Relaxed crystal structures

RuGe (Pm-3m), relaxed in r2SCAN:
{"group": "Pm-3m", "cell": {"a": 3.009}, "sites": [["Ru", "1a", 0, 0, 0], ["Ge", "1b", 0.5, 0.5, 0.5]]}

Ru4AlSi3 (Im-3m), relaxed in PBEsol:
{"group": "Im-3m", "cell": {"a": 5.834}, "sites": [["Ru", "8c", 0.25, 0.25, 0.25], ["Al", "2a", 0, 0, 0], ["Si", "6b", 0, 0.5, 0.5]]}

Ru3Zn (P-3m1), relaxed in r2SCAN:
{"group": "P-3m1", "cell": {"a": 2.711, "c": 17.081}, "sites": [["Zn", "2d", "1/3", "2/3", 0.0647], ["Ru", "2d", "1/3", "2/3", 0.8084], ["Ru", "2d", "1/3", "2/3", 0.3128], ["Ru", "2d", "1/3", "2/3", 0.5635]]}

LiRu3 (P-3m1), relaxed in r2SCAN:
{"group": "P-3m1", "cell": {"a": 2.701, "c": 17.782}, "sites": [["Li", "2d", "1/3", "2/3", 0.0767], ["Ru", "2d", "1/3", "2/3", 0.797], ["Ru", "2d", "1/3", "2/3", 0.3197], ["Ru", "2d", "1/3", "2/3", 0.5612]]}

LiRu7 (P-3m1), relaxed in r2SCAN:
{"group": "P-3m1", "cell": {"a": 2.703, "c": 34.807}, "sites": [["Li", "2d", "1/3", "2/3", 0.039], ["Ru", "2d", "1/3", "2/3", 0.8966], ["Ru", "2d", "1/3", "2/3", 0.163], ["Ru", "2d", "1/3", "2/3", 0.7759], ["Ru", "2d", "1/3", "2/3", 0.2859], ["Ru", "2d", "1/3", "2/3", 0.653], ["Ru", "2d", "1/3", "2/3", 0.408], ["Ru", "2d", "1/3", "2/3", 0.5306]]}

Ru3Cd (P-3m1), relaxed in r2SCAN:
{"group": "P-3m1", "cell": {"a": 2.763, "c": 18.062}, "sites": [["Cd", "2d", "1/3", "2/3", 0.0777], ["Ru", "2d", "1/3", "2/3", 0.7877], ["Ru", "2d", "1/3", "2/3", 0.3247], ["Ru", "2d", "1/3", "2/3", 0.5593]]}

Li3Ru17 (P-6m2), relaxed in r2SCAN:
{"group": "P-6m2", "cell": {"a": 2.705, "c": 43.786}, "sites": [["Li", "1a", 0, 0, 0], ["Li", "2h", "1/3", "2/3", 0.0604], ["Ru", "2g", 0, 0, 0.1118], ["Ru", "2h", "1/3", "2/3", 0.1591], ["Ru", "2g", 0, 0, 0.2076], ["Ru", "2h", "1/3", "2/3", 0.2568], ["Ru", "2g", 0, 0, 0.3054], ["Ru", "2h", "1/3", "2/3", 0.3539], ["Ru", "2g", 0, 0, 0.4027], ["Ru", "2h", "1/3", "2/3", 0.4513], ["Ru", "1b", 0, 0, 0.5]]}

LiRu (P-3m1), relaxed in r2SCAN:
{"group": "P-3m1", "cell": {"a": 2.723, "c": 28.038}, "sites": [["Li", "2d", "1/3", "2/3", 0.0459], ["Li", "2d", "1/3", "2/3", 0.8623], ["Li", "2d", "1/3", "2/3", 0.2324], ["Ru", "2d", "1/3", "2/3", 0.6875], ["Ru", "2d", "1/3", "2/3", 0.3861], ["Ru", "2d", "1/3", "2/3", 0.5386]]}

Ru3Zn2 (P-3m1), relaxed in r2SCAN:
{"group": "P-3m1", "cell": {"a": 2.715, "c": 21.398}, "sites": [["Zn", "2d", "1/3", "2/3", 0.0511], ["Zn", "2d", "1/3", "2/3", 0.8467], ["Ru", "2d", "1/3", "2/3", 0.2541], ["Ru", "2d", "1/3", "2/3", 0.6494], ["Ru", "2d", "1/3", "2/3", 0.4493]]}

LiRu9 (P-3m1), relaxed in r2SCAN:
{"group": "P-3m1", "cell": {"a": 2.703, "c": 43.338}, "sites": [["Li", "2d", "1/3", "2/3", 0.0314], ["Ru", "2d", "1/3", "2/3", 0.9169], ["Ru", "2d", "1/3", "2/3", 0.131], ["Ru", "2d", "1/3", "2/3", 0.82], ["Ru", "2d", "1/3", "2/3", 0.2297], ["Ru", "2d", "1/3", "2/3", 0.7212], ["Ru", "2d", "1/3", "2/3", 0.3278], ["Ru", "2d", "1/3", "2/3", 0.6229], ["Ru", "2d", "1/3", "2/3", 0.4263], ["Ru", "2d", "1/3", "2/3", 0.5246]]}

MgRu3 (P-3m1), relaxed in r2SCAN:
{"group": "P-3m1", "cell": {"a": 2.758, "c": 17.676}, "sites": [["Mg", "2d", "1/3", "2/3", 0.0771], ["Ru", "2d", "1/3", "2/3", 0.7951], ["Ru", "2d", "1/3", "2/3", 0.3209], ["Ru", "2d", "1/3", "2/3", 0.5608]]}

LiRu9 (P-3m1), relaxed in r2SCAN:
{"group": "P-3m1", "cell": {"a": 2.705, "c": 86.874}, "sites": [["Li", "2d", "1/3", "2/3", 0.0149], ["Li", "2d", "1/3", "2/3", 0.9546], ["Ru", "2d", "1/3", "2/3", 0.0712], ["Ru", "2d", "1/3", "2/3", 0.9049], ["Ru", "2d", "1/3", "2/3", 0.1195], ["Ru", "2d", "1/3", "2/3", 0.8557], ["Ru", "2d", "1/3", "2/3", 0.1688], ["Ru", "2d", "1/3", "2/3", 0.8067], ["Ru", "2d", "1/3", "2/3", 0.2179], ["Ru", "2d", "1/3", "2/3", 0.7576], ["Ru", "2d", "1/3", "2/3", 0.2669], ["Ru", "2d", "1/3", "2/3", 0.7086], ["Ru", "2d", "1/3", "2/3", 0.316], ["Ru", "2d", "1/3", "2/3", 0.6595], ["Ru", "2d", "1/3", "2/3", 0.3651], ["Ru", "2d", "1/3", "2/3", 0.6104], ["Ru", "2d", "1/3", "2/3", 0.4141], ["Ru", "2d", "1/3", "2/3", 0.5613], ["Ru", "2d", "1/3", "2/3", 0.4632], ["Ru", "2d", "1/3", "2/3", 0.5123]]}

LiRu9 (P-6m2), relaxed in r2SCAN:
{"group": "P-6m2", "cell": {"a": 2.697, "c": 21.599}, "sites": [["Li", "1a", 0, 0, 0], ["Ru", "2h", "1/3", "2/3", 0.1069], ["Ru", "2g", 0, 0, 0.2031], ["Ru", "2h", "1/3", "2/3", 0.3014], ["Ru", "2g", 0, 0, 0.4016], ["Ru", "1d", "1/3", "2/3", 0.5]]}
